Relaxed structures from a DFT study of interstitial Na at the single Shockley stacking fault (3,1) on (0001) in SiC (P63mc); 4H polytype

They can include metastable forms, forms that only their symmetry keeps from distorting, and reference structures, such as a clean host or a free molecule. Many lattices were held, and may come from another functional. Learned potentials proposed many of the starting structures, and made any amorphous part.

A periodic cell with the fault and a point defect at one site (144 C, 1 Na and 144 Si atoms, charge +1), relaxed in r2SCAN:
289
Lattice="9.2277 -5.3276 0 0 10.6552 0 -1.538 -0.8879 30.2142" pbc="T T T"
Si 4.614 -2.665 0.009
Si 7.69 -2.665 0.009
Si 0 -0.001 0.008
Si 3.076 -0.001 0.008
Si 6.152 -0.001 0.008
Si 1.538 2.663 0.008
Si 4.614 2.663 0.008
Si 7.69 2.663 0.009
Si 0 5.327 0.009
Si 3.076 5.327 0.008
Si 6.152 5.327 0.009
Si 1.538 7.99 0.009
C 4.614 -2.665 1.897
C 7.69 -2.665 1.897
C 0.001 -0.001 1.896
C 3.076 -0.001 1.896
C 6.152 -0.001 1.896
C 1.538 2.663 1.896
C 4.614 2.663 1.896
C 7.69 2.663 1.897
C 0 5.327 1.897
C 3.076 5.326 1.896
C 6.152 5.327 1.897
C 1.538 7.99 1.897
Si 7.69 -4.441 2.521
Si 3.076 -1.777 2.521
Si 6.152 -1.777 2.521
Si 1.538 0.887 2.52
Si 4.614 0.887 2.52
Si 7.69 0.887 2.521
Si 0 3.551 2.521
Si 3.076 3.551 2.52
Si 6.152 3.551 2.521
Si 1.538 6.214 2.521
Si 4.614 6.214 2.521
Si 0 8.878 2.521
C 7.69 -4.441 4.404
C 3.076 -1.777 4.404
C 6.152 -1.777 4.404
C 1.538 0.887 4.404
C 4.614 0.886 4.404
C 7.69 0.886 4.404
C 0 3.55 4.404
C 3.076 3.55 4.404
C 6.152 3.55 4.404
C 1.538 6.214 4.404
C 4.614 6.214 4.404
C 0 8.878 4.404
Si 6.152 -3.553 5.033
Si 1.538 -0.889 5.033
Si 4.614 -0.889 5.033
Si 7.69 -0.889 5.033
Si 0 1.774 5.033
Si 3.076 1.774 5.033
Si 6.152 1.774 5.033
Si 1.538 4.438 5.033
Si 4.614 4.438 5.033
Si 7.69 4.438 5.033
Si 0 7.102 5.033
Si 3.076 7.102 5.033
C 6.152 -3.553 6.925
C 1.538 -0.889 6.925
C 4.614 -0.889 6.925
C 7.69 -0.89 6.925
C 0 1.774 6.925
C 3.076 1.774 6.925
C 6.152 1.774 6.925
C 1.538 4.438 6.925
C 4.614 4.438 6.925
C 7.69 4.438 6.925
C 0 7.102 6.925
C 3.076 7.102 6.925
Si 7.69 -4.441 7.545
Si 3.076 -1.777 7.545
Si 6.152 -1.777 7.545
Si 1.538 0.886 7.545
Si 4.614 0.886 7.545
Si 7.69 0.886 7.545
Si 0 3.55 7.545
Si 3.076 3.55 7.545
Si 6.152 3.55 7.545
Si 1.538 6.214 7.545
Si 4.614 6.214 7.545
Si 0 8.878 7.545
C 7.691 -4.441 9.433
C 3.076 -1.777 9.433
C 6.152 -1.777 9.433
C 1.539 0.887 9.434
C 4.614 0.887 9.433
C 7.69 0.887 9.433
C 0.001 3.55 9.433
C 3.076 3.55 9.433
C 6.152 3.551 9.433
C 1.539 6.215 9.433
C 4.614 6.214 9.433
C 0.001 8.879 9.433
Si 4.614 -2.664 10.057
Si 7.691 -2.665 10.058
Si 0.001 -0.001 10.059
Si 3.076 -0.001 10.059
Si 6.152 -0.001 10.057
Si 1.539 2.662 10.059
Si 4.615 2.663 10.058
Si 7.691 2.663 10.058
Si 0.001 5.326 10.057
Si 3.077 5.326 10.058
Si 6.153 5.327 10.057
Si 1.539 7.991 10.058
C 4.615 -2.664 11.953
C 7.691 -2.664 11.955
C 0.002 0 11.956
C 3.077 0 11.956
C 6.153 0 11.953
C 1.54 2.663 11.956
C 4.616 2.663 11.955
C 7.692 2.664 11.953
C 0.002 5.326 11.953
C 3.077 5.326 11.953
C 6.155 5.327 11.953
C 1.54 7.991 11.955
Si 7.692 -4.44 12.571
Si 3.077 -1.776 12.571
Si 6.153 -1.776 12.569
Si 1.54 0.888 12.575
Si 4.615 0.888 12.571
Si 7.691 0.887 12.566
Si 0.002 3.551 12.571
Si 3.078 3.551 12.571
Si 6.154 3.552 12.569
Si 1.54 6.214 12.569
Si 4.616 6.215 12.566
Si 0.002 8.879 12.571
C 7.692 -4.439 14.466
C 3.078 -1.776 14.465
C 6.153 -1.775 14.461
C 1.54 0.888 14.472
C 4.616 0.888 14.466
C 7.692 0.888 14.455
C 0.002 3.552 14.465
C 3.078 3.552 14.466
C 6.155 3.552 14.461
C 1.54 6.215 14.461
C 4.616 6.216 14.455
C 0.002 8.879 14.466
Si 6.15 -3.552 15.075
Si 1.54 -0.89 15.085
Si 4.617 -0.888 15.082
Si 7.69 -0.885 15.075
Si 0 1.777 15.085
Si 3.08 1.777 15.085
Si 6.158 1.775 15.075
Si 1.54 4.44 15.082
Si 4.618 4.443 15.075
Si 7.691 4.439 15.082
Si 0 7.1 15.075
Si 3.08 7.101 15.075
C 6.144 -3.552 16.967
C 1.539 -0.895 16.986
C 4.616 -0.889 16.977
C 7.687 -0.881 16.967
C -0.005 1.779 16.986
C 3.083 1.779 16.986
C 6.162 1.775 16.968
C 1.539 4.441 16.977
C 4.619 4.447 16.968
C 7.69 4.439 16.977
C -0.003 7.096 16.967
C 3.082 7.096 16.967
Si 4.61 -2.665 17.6
Si 7.668 -2.651 17.57
Si -0.005 -0.004 17.6
Si 3.082 -0.004 17.6
Si 6.151 0.004 17.6
Si 1.539 2.67 17.6
Si 4.637 2.676 17.571
Si 7.696 2.663 17.6
Si -0.002 5.323 17.6
Si 3.08 5.323 17.6
Si 6.155 5.332 17.6
Si 1.539 7.965 17.57
C 4.597 -2.665 19.502
C 7.61 -2.619 19.465
C -0.002 -0.002 19.504
C 3.078 -0.002 19.504
C 6.143 0.014 19.502
C 1.538 2.666 19.504
C 4.694 2.709 19.465
C 7.707 2.663 19.502
C -0.009 5.312 19.502
C 3.084 5.312 19.502
C 6.161 5.342 19.502
C 1.538 7.898 19.464
Si 6.121 -3.548 20.138
Si 1.538 -1.055 20.052
Si 4.616 -0.89 20.137
Si 7.67 -0.865 20.138
Si 6.182 1.78 20.138
Si -0.144 1.858 20.052
Si 3.219 1.858 20.053
Si 1.538 4.441 20.137
Si 7.688 4.438 20.137
Si 4.633 4.463 20.138
Si -0.011 7.074 20.138
Si 3.087 7.074 20.138
Na 1.536 0.886 21.059
C 6.144 -3.552 22.031
C 1.537 -0.953 22.046
C 4.632 -0.9 22.034
C 7.685 -0.884 22.031
C -0.056 1.806 22.046
C 3.13 1.807 22.046
C 6.158 1.776 22.031
C 4.618 4.444 22.031
C 7.67 4.427 22.034
C 1.537 4.461 22.034
C -0.003 7.096 22.031
C 3.078 7.096 22.031
Si 4.612 -2.672 22.668
Si 7.66 -2.648 22.682
Si -0.058 -0.034 22.712
Si 3.132 -0.034 22.712
Si 6.157 0.004 22.668
Si 1.537 2.728 22.712
Si 4.643 2.68 22.682
Si 7.69 2.655 22.668
Si -0.008 5.329 22.668
Si 3.083 5.33 22.668
Si 6.145 5.331 22.668
Si 1.537 7.956 22.682
C 4.612 -2.666 24.551
C 7.681 -2.66 24.56
C -0.006 -0.004 24.569
C 3.081 -0.004 24.569
C 6.151 0.001 24.551
C 1.538 2.669 24.569
C 4.622 2.667 24.56
C 7.691 2.662 24.551
C -0.002 5.325 24.551
C 3.077 5.325 24.551
C 6.152 5.329 24.551
C 1.538 7.981 24.56
Si 7.681 -4.436 25.198
Si 3.075 -1.787 25.198
Si 6.146 -1.774 25.195
Si 1.538 0.887 25.193
Si 4.622 0.892 25.198
Si 7.69 0.887 25.191
Si -0.009 3.555 25.198
Si 3.084 3.556 25.198
Si 6.157 3.554 25.195
Si 1.538 6.208 25.195
Si 4.614 6.215 25.191
Si 0 8.868 25.198
C 7.688 -4.439 27.081
C 3.075 -1.779 27.081
C 6.149 -1.775 27.08
C 1.538 0.887 27.077
C 4.615 0.888 27.081
C 7.69 0.887 27.078
C -0.002 3.551 27.081
C 3.078 3.551 27.081
C 6.155 3.552 27.08
C 1.538 6.211 27.08
C 4.614 6.215 27.078
C 0.001 8.876 27.081
Si 4.614 -2.665 27.71
Si 7.688 -2.663 27.71
Si 0 -0.001 27.708
Si 3.077 -0.001 27.708
Si 6.152 0 27.71
Si 1.538 2.664 27.708
Si 4.616 2.664 27.71
Si 7.69 2.662 27.71
Si -0.001 5.327 27.71
Si 3.077 5.327 27.71
Si 6.151 5.327 27.71
Si 1.538 7.988 27.71
C 4.614 -2.665 29.589
C 7.689 -2.665 29.589
C 0 -0.001 29.588
C 3.076 -0.001 29.588
C 6.152 -0.001 29.589
C 1.538 2.663 29.588
C 4.615 2.663 29.589
C 7.69 2.662 29.589
C 0 5.327 29.589
C 3.077 5.327 29.589
C 6.152 5.327 29.589
C 1.538 7.99 29.589

A periodic cell with the fault and a point defect at one site (144 C, 1 Na and 144 Si atoms, charge +1), relaxed in r2SCAN:
289
Lattice="9.2277 -5.3276 0 0 10.6552 0 -1.538 -0.8879 30.2142" pbc="T T T"
Si 9.215 -5.321 0.017
Si 7.686 -2.657 0.009
Si 6.167 0.006 0.017
Si 1.53 2.679 0.017
Si 4.625 2.679 0.017
Si 7.696 2.671 0.01
Si 0.001 5.332 0.011
Si 3.077 5.326 0.01
Si 6.153 5.332 0.011
Si 1.535 7.982 0.017
Si 4.62 7.982 0.017
Si 3.078 0.005 0.236
C 4.617 -2.661 1.909
C 7.692 -2.659 1.901
C 0 0.004 1.909
C 6.156 0.004 1.909
C 1.54 2.67 1.909
C 4.617 2.67 1.909
C 7.692 2.668 1.901
C 0.002 5.332 1.901
C 3.078 5.331 1.901
C 6.154 5.332 1.9
C 1.539 7.994 1.909
C 3.078 0.004 2.024
Si 7.688 -4.434 2.535
Si 6.156 -1.773 2.538
Si 7.695 0.894 2.535
Si -0.001 3.558 2.535
Si 3.078 3.559 2.538
Si 6.157 3.558 2.535
Si 1.54 6.216 2.535
Si 4.616 6.216 2.535
Si 0 8.882 2.538
Si 3.078 -1.802 2.571
Si 1.514 0.907 2.571
Si 4.642 0.907 2.571
C 7.69 -4.434 4.417
C 3.078 -1.78 4.437
C 6.154 -1.772 4.418
C 1.533 0.896 4.437
C 4.623 0.896 4.437
C 7.693 0.893 4.417
C 0 3.557 4.417
C 3.078 3.556 4.418
C 6.156 3.557 4.417
C 1.54 6.218 4.417
C 4.615 6.218 4.417
C 0.002 8.883 4.418
Si 6.152 -3.548 5.053
Si 1.536 -0.886 5.061
Si 4.619 -0.886 5.061
Si 7.692 -0.882 5.053
Si -0.005 1.784 5.061
Si 3.078 1.784 5.061
Si 6.161 1.784 5.061
Si 1.539 4.443 5.053
Si 4.617 4.443 5.054
Si 7.692 4.445 5.053
Si 0.003 7.107 5.053
Si 3.078 7.1 5.061
C 6.152 -3.548 6.94
C 1.538 -0.884 6.945
C 4.615 -0.884 6.945
C 7.69 -0.883 6.941
C -0.002 1.781 6.945
C 3.077 1.78 6.945
C 6.156 1.781 6.945
C 1.538 4.443 6.941
C 4.615 4.443 6.941
C 7.691 4.444 6.94
C 0.002 7.107 6.94
C 3.077 7.104 6.945
Si 7.689 -4.436 7.569
Si 3.077 -1.773 7.569
Si 6.153 -1.772 7.568
Si 1.538 0.892 7.569
Si 4.616 0.892 7.569
Si 7.692 0.892 7.569
Si 0 3.557 7.569
Si 3.077 3.556 7.568
Si 6.154 3.557 7.569
Si 1.538 6.218 7.569
Si 4.615 6.218 7.569
Si 0 8.883 7.568
C 7.69 -4.436 9.45
C 6.153 -1.772 9.449
C 4.615 0.892 9.45
C 7.691 0.892 9.45
C 0.001 3.556 9.45
C 3.077 3.556 9.45
C 6.153 3.556 9.45
C 1.538 6.219 9.45
C 4.615 6.219 9.45
C 0 8.883 9.449
C 3.077 -1.773 9.45
C 1.539 0.892 9.45
Si 4.615 -2.66 10.081
Si 7.691 -2.66 10.081
Si 0.001 0.004 10.08
Si 3.077 0.004 10.08
Si 6.153 0.004 10.08
Si 1.539 2.668 10.081
Si 4.615 2.668 10.08
Si 7.691 2.668 10.081
Si 0.001 5.331 10.081
Si 3.077 5.332 10.081
Si 6.153 5.332 10.081
Si 1.539 7.995 10.08
C 4.615 -2.66 11.97
C 7.691 -2.66 11.97
C 0.001 0.004 11.97
C 3.077 0.004 11.97
C 6.153 0.004 11.97
C 1.539 2.668 11.97
C 4.615 2.668 11.97
C 7.69 2.667 11.97
C 0.001 5.331 11.97
C 3.077 5.331 11.97
C 6.153 5.331 11.97
C 1.539 7.995 11.97
Si 7.691 -4.436 12.592
Si 3.077 -1.772 12.591
Si 6.153 -1.772 12.592
Si 1.539 0.891 12.591
Si 4.615 0.892 12.592
Si 7.691 0.891 12.592
Si 0.001 3.555 12.592
Si 3.077 3.555 12.592
Si 6.153 3.555 12.592
Si 1.539 6.219 12.592
Si 4.615 6.219 12.592
Si 0.001 8.883 12.592
C 7.691 -4.436 14.478
C 3.076 -1.773 14.478
C 6.152 -1.773 14.478
C 1.539 0.891 14.478
C 4.614 0.891 14.478
C 7.69 0.891 14.478
C 0.001 3.555 14.478
C 3.077 3.555 14.478
C 6.152 3.555 14.478
C 1.539 6.219 14.478
C 4.614 6.219 14.478
C 0.001 8.883 14.478
Si 6.152 -3.549 15.099
Si 1.538 -0.885 15.099
Si 4.614 -0.885 15.099
Si 7.69 -0.885 15.099
Si 0.001 1.779 15.099
Si 3.076 1.779 15.099
Si 6.152 1.779 15.099
Si 1.538 4.443 15.099
Si 4.614 4.443 15.099
Si 7.69 4.443 15.099
Si 0 7.107 15.099
Si 3.076 7.107 15.099
C 6.152 -3.549 16.987
C 1.538 -0.885 16.988
C 4.613 -0.885 16.987
C 7.69 -0.886 16.987
C 0 1.778 16.987
C 3.075 1.778 16.987
C 6.152 1.778 16.987
C 1.538 4.442 16.987
C 4.614 4.442 16.987
C 7.69 4.442 16.987
C 0 7.107 16.987
C 3.076 7.107 16.987
Si 4.614 -2.661 17.611
Si 7.69 -2.662 17.61
Si 0 0.002 17.612
Si 3.075 0.002 17.612
Si 6.151 0.002 17.61
Si 1.538 2.666 17.611
Si 4.613 2.666 17.61
Si 7.69 2.666 17.611
Si 0 5.331 17.61
Si 3.076 5.331 17.61
Si 6.152 5.33 17.61
Si 1.538 7.994 17.612
C 4.613 -2.661 19.506
C 7.689 -2.662 19.504
C 0 0.002 19.508
C 3.074 0.002 19.508
C 6.15 0.002 19.504
C 1.537 2.666 19.506
C 4.612 2.666 19.504
C 7.689 2.666 19.506
C -0.001 5.331 19.504
C 3.075 5.331 19.504
C 6.152 5.33 19.504
C 1.537 7.995 19.508
Si 6.151 -3.55 20.124
Si 1.537 -0.885 20.131
Si 4.612 -0.886 20.127
Si 7.689 -0.886 20.121
Si -0.001 1.778 20.127
Si 3.074 1.778 20.127
Si 6.15 1.778 20.124
Si 1.537 4.443 20.124
Si 4.613 4.442 20.122
Si 7.689 4.442 20.127
Si -0.001 7.106 20.127
Si 3.075 7.106 20.127
C 6.151 -3.55 22.02
C 1.537 -0.886 22.033
C 4.613 -0.886 22.025
C 7.688 -0.885 22.016
C -0.001 1.779 22.025
C 3.075 1.779 22.025
C 6.15 1.778 22.02
C 1.537 4.443 22.02
C 4.612 4.442 22.016
C 7.688 4.442 22.025
C -0.002 7.106 22.025
C 3.075 7.106 22.025
Si 4.616 -2.663 22.638
Si 7.688 -2.658 22.632
Si -0.004 0.004 22.642
Si 3.077 0.004 22.642
Si 6.154 0.002 22.632
Si 1.537 2.67 22.638
Si 4.614 2.67 22.632
Si 7.685 2.665 22.638
Si -0.004 5.328 22.632
Si 3.077 5.328 22.632
Si 6.147 5.33 22.633
Si 1.537 7.991 22.643
C 4.617 -2.663 24.529
C 7.685 -2.652 24.525
C -0.008 0.007 24.543
C 3.082 0.007 24.543
C 6.16 0.003 24.525
C 1.537 2.672 24.529
C 4.617 2.675 24.525
C 7.685 2.665 24.529
C -0.006 5.323 24.525
C 3.08 5.323 24.525
C 6.142 5.331 24.525
C 1.537 7.986 24.543
Si 7.665 -4.422 25.126
Si 4.637 0.905 25.125
Si 1.537 6.191 25.126
Si 3.085 -1.778 25.151
Si 6.149 -1.768 25.158
Si 1.537 0.903 25.151
Si 7.694 0.891 25.158
Si -0.003 3.551 25.158
Si 3.078 3.551 25.158
Si 6.154 3.56 25.158
Si 4.608 6.219 25.158
Si -0.01 8.877 25.151
C 7.592 -4.38 27.024
C 3.096 -1.784 27.045
C 1.539 0.914 27.046
C 4.712 0.948 27.024
C 1.538 6.105 27.024
C -0.019 8.872 27.046
C 6.143 -1.755 27.061
C 7.71 0.891 27.061
C -0.01 3.538 27.061
C 3.087 3.539 27.062
C 6.161 3.573 27.061
C 4.595 6.218 27.062
Si -0.175 0.105 27.61
Si 3.253 0.105 27.61
Si 1.538 7.791 27.61
Si 4.619 -2.663 27.694
Si 7.667 -2.629 27.696
Si 6.191 0.008 27.695
Si 1.539 2.673 27.694
Si 4.637 2.699 27.696
Si 7.686 2.665 27.694
Si -0.016 5.295 27.696
Si 3.092 5.296 27.696
Si 6.114 5.335 27.696
Na 1.54 -0.885 28.344
C 4.612 -2.658 29.586
C 7.684 -2.655 29.582
C -0.026 0.02 29.606
C 3.105 0.02 29.606
C 6.161 0.008 29.582
C 1.539 2.664 29.586
C 4.623 2.672 29.582
C 7.694 2.67 29.586
C 0.001 5.323 29.582
C 3.077 5.323 29.582
C 6.146 5.336 29.582
C 1.539 7.963 29.606

A periodic cell with the fault and a point defect at one site (144 C, 1 Na and 144 Si atoms, charge +1), relaxed in r2SCAN:
289
Lattice="9.2277 -5.3276 0 0 10.6552 0 -1.538 -0.8879 30.2142" pbc="T T T"
Si 4.615 -2.665 0.004
Si 7.691 -2.664 0.004
Si 0.001 -0.001 0.004
Si 3.077 -0.001 0.003
Si 6.153 -0.001 0.004
Si 1.539 2.663 0.003
Si 4.615 2.663 0.003
Si 7.691 2.663 0.004
Si 0.001 5.327 0.004
Si 3.077 5.327 0.004
Si 6.153 5.327 0.004
Si 1.539 7.991 0.004
C 4.614 -2.665 1.893
C 7.69 -2.665 1.893
C 0.001 -0.001 1.893
C 3.076 -0.001 1.893
C 6.152 -0.001 1.893
C 1.538 2.662 1.893
C 4.614 2.662 1.893
C 7.69 2.663 1.893
C 0 5.326 1.893
C 3.076 5.326 1.893
C 6.152 5.326 1.893
C 1.538 7.99 1.893
Si 7.69 -4.441 2.515
Si 3.076 -1.777 2.515
Si 6.152 -1.777 2.515
Si 1.538 0.886 2.515
Si 4.614 0.886 2.515
Si 7.69 0.886 2.515
Si 0 3.55 2.515
Si 3.076 3.55 2.515
Si 6.152 3.55 2.515
Si 1.538 6.214 2.515
Si 4.614 6.214 2.515
Si 0 8.878 2.515
C 7.689 -4.442 4.401
C 3.075 -1.778 4.401
C 6.151 -1.778 4.401
C 1.537 0.886 4.401
C 4.613 0.886 4.401
C 7.689 0.886 4.401
C -0.001 3.549 4.401
C 3.075 3.549 4.401
C 6.151 3.549 4.401
C 1.537 6.213 4.401
C 4.613 6.213 4.401
C -0.001 8.877 4.401
Si 6.151 -3.554 5.028
Si 1.537 -0.89 5.028
Si 4.613 -0.89 5.028
Si 7.689 -0.89 5.028
Si -0.001 1.773 5.028
Si 3.075 1.773 5.028
Si 6.151 1.773 5.028
Si 1.537 4.437 5.028
Si 4.613 4.437 5.028
Si 7.688 4.437 5.028
Si -0.001 7.101 5.028
Si 3.075 7.101 5.028
C 6.15 -3.554 6.922
C 1.536 -0.89 6.922
C 4.612 -0.891 6.921
C 7.688 -0.89 6.922
C -0.002 1.773 6.922
C 3.074 1.773 6.921
C 6.15 1.773 6.922
C 1.536 4.437 6.921
C 4.612 4.437 6.921
C 7.688 4.437 6.921
C -0.002 7.101 6.922
C 3.074 7.101 6.922
Si 7.688 -4.442 7.539
Si 3.075 -1.778 7.539
Si 6.15 -1.778 7.539
Si 1.536 0.886 7.539
Si 4.612 0.885 7.539
Si 7.688 0.885 7.539
Si -0.001 3.55 7.539
Si 3.074 3.549 7.539
Si 6.15 3.549 7.539
Si 1.536 6.213 7.54
Si 4.612 6.213 7.539
Si -0.002 8.877 7.539
C 7.688 -4.443 9.429
C 3.075 -1.778 9.429
C 6.151 -1.778 9.43
C 1.537 0.886 9.429
C 4.613 0.885 9.429
C 7.689 0.886 9.43
C 3.074 3.55 9.429
C 6.15 3.549 9.43
C -0.001 3.55 9.429
C 1.537 6.214 9.43
C 4.613 6.213 9.429
C -0.002 8.877 9.429
Si 4.613 -2.666 10.053
Si 7.69 -2.667 10.051
Si -0.001 -0.002 10.053
Si 3.075 -0.002 10.053
Si 6.151 -0.002 10.053
Si 1.537 2.662 10.053
Si 4.611 2.661 10.051
Si 7.688 2.661 10.053
Si -0.001 5.326 10.053
Si 3.075 5.326 10.053
Si 6.15 5.325 10.053
Si 1.537 7.991 10.051
C 7.694 -2.667 11.947
C 4.61 2.66 11.947
C 1.538 7.994 11.948
C 4.616 -2.666 11.951
C 0 -0.001 11.951
C 3.076 -0.001 11.951
C 6.153 -0.002 11.951
C 1.538 2.662 11.951
C 7.689 2.662 11.951
C 0.001 5.328 11.951
C 3.076 5.328 11.951
C 6.151 5.325 11.951
Si 7.69 -4.442 12.564
Si 3.077 -1.777 12.564
Si 6.158 -1.781 12.56
Si 1.538 0.887 12.567
Si 4.614 0.886 12.564
Si 7.69 0.887 12.568
Si 6.146 3.547 12.56
Si 0.001 3.551 12.564
Si 3.075 3.551 12.564
Si 1.538 6.221 12.56
Si 4.614 6.214 12.568
Si -0.001 8.879 12.564
C 7.691 -4.445 14.461
C 3.082 -1.774 14.461
C 6.168 -1.785 14.452
C 1.54 0.888 14.464
C 4.616 0.883 14.461
C 7.691 0.888 14.465
C 6.138 3.543 14.452
C 0.005 3.554 14.461
C 3.074 3.554 14.461
C 1.539 6.232 14.452
C 4.615 6.215 14.465
C -0.003 8.881 14.461
Si 6.156 -3.557 15.082
Si 1.54 -0.89 15.077
Si 4.636 -0.9 15.05
Si 7.697 -0.888 15.082
Si 0 1.776 15.077
Si 3.079 1.776 15.077
Si 6.151 1.77 15.082
Si 4.61 4.44 15.082
Si 7.67 4.427 15.05
Si 1.54 4.463 15.05
Si -0.002 7.108 15.082
Si 3.081 7.108 15.082
C 4.694 -0.933 16.941
C 7.613 4.395 16.941
C 1.54 4.53 16.941
C 6.162 -3.565 16.98
C 1.54 -0.891 16.978
C 7.708 -0.889 16.98
C -0.001 1.777 16.979
C 3.08 1.777 16.979
C 6.145 1.762 16.98
C 4.599 4.439 16.98
C -0.005 7.118 16.98
C 3.085 7.118 16.98
Si -0.142 -0.083 17.532
Si 3.221 -0.083 17.533
Si 1.54 2.83 17.533
Si 4.635 -2.687 17.616
Si 7.69 -2.663 17.615
Si 6.184 -0.005 17.616
Si 7.672 2.64 17.616
Si 4.617 2.665 17.616
Si 6.123 5.323 17.616
Si -0.009 5.356 17.616
Si 3.089 5.356 17.616
Si 1.54 7.989 17.615
Na 1.539 0.888 18.54
C 4.62 -2.669 19.509
C 7.673 -2.653 19.512
C -0.054 -0.032 19.524
C 3.133 -0.032 19.524
C 6.16 -0.001 19.509
C 1.54 2.728 19.525
C 4.634 2.674 19.513
C 7.687 2.658 19.509
C -0.001 5.334 19.509
C 3.08 5.334 19.509
C 6.146 5.326 19.509
C 1.539 7.97 19.512
Si 6.147 -3.556 20.151
Si 1.539 -0.954 20.195
Si 4.645 -0.905 20.165
Si 7.692 -0.88 20.151
Si -0.055 1.809 20.195
Si 3.134 1.808 20.195
Si 6.159 1.771 20.151
Si 4.614 4.447 20.151
Si 7.661 4.422 20.165
Si 1.539 4.474 20.165
Si -0.006 7.1 20.151
Si 3.084 7.1 20.151
C 6.153 -3.554 22.04
C 4.623 -0.893 22.048
C 7.693 -0.887 22.04
C 6.153 1.773 22.04
C 1.539 4.449 22.048
C 4.613 4.44 22.04
C 7.682 4.435 22.048
C -0.001 7.104 22.04
C 3.079 7.104 22.04
C 1.539 -0.894 22.058
C -0.004 1.778 22.058
C 3.082 1.778 22.058
Si 4.617 -2.667 22.677
Si 7.682 -2.659 22.682
Si -0.007 -0.005 22.678
Si 3.085 -0.005 22.678
Si 6.157 0 22.677
Si 1.539 2.672 22.678
Si 4.624 2.668 22.682
Si 7.689 2.66 22.677
Si -0.001 5.331 22.677
Si 3.079 5.331 22.677
Si 6.149 5.327 22.677
Si 1.539 7.981 22.682
C 4.615 -2.665 24.556
C 7.689 -2.663 24.558
C 0 -0.001 24.555
C 3.078 -0.001 24.555
C 6.154 0 24.556
C 1.539 2.665 24.555
C 4.617 2.665 24.557
C 7.691 2.662 24.556
C 0 5.328 24.556
C 3.078 5.328 24.556
C 6.152 5.328 24.556
C 1.539 7.989 24.557
Si 7.69 -4.44 25.191
Si 3.078 -1.777 25.191
Si 6.152 -1.775 25.193
Si 1.539 0.888 25.189
Si 4.617 0.888 25.191
Si 7.691 0.888 25.193
Si 0 3.553 25.191
Si 3.078 3.553 25.191
Si 6.155 3.552 25.193
Si 1.539 6.214 25.193
Si 4.615 6.215 25.193
Si 0.001 8.878 25.191
C 7.691 -4.44 27.078
C 3.077 -1.776 27.078
C 6.152 -1.776 27.079
C 1.539 0.888 27.076
C 4.615 0.888 27.078
C 7.691 0.888 27.079
C 0.001 3.551 27.078
C 3.077 3.551 27.078
C 6.154 3.552 27.079
C 1.539 6.215 27.079
C 4.615 6.215 27.079
C 0.001 8.879 27.078
Si 4.615 -2.664 27.705
Si 7.691 -2.664 27.704
Si 0.001 0 27.704
Si 3.077 0 27.704
Si 6.153 0 27.705
Si 1.539 2.663 27.704
Si 4.615 2.664 27.705
Si 7.691 2.663 27.705
Si 0.001 5.327 27.705
Si 3.077 5.327 27.705
Si 6.153 5.327 27.705
Si 1.539 7.991 27.704
C 4.615 -2.664 29.587
C 7.691 -2.664 29.586
C 0.001 -0.001 29.586
C 3.077 -0.001 29.586
C 6.153 -0.001 29.587
C 1.539 2.663 29.586
C 4.615 2.663 29.586
C 7.691 2.663 29.587
C 0.001 5.327 29.587
C 3.077 5.327 29.587
C 6.153 5.327 29.587
C 1.539 7.991 29.586
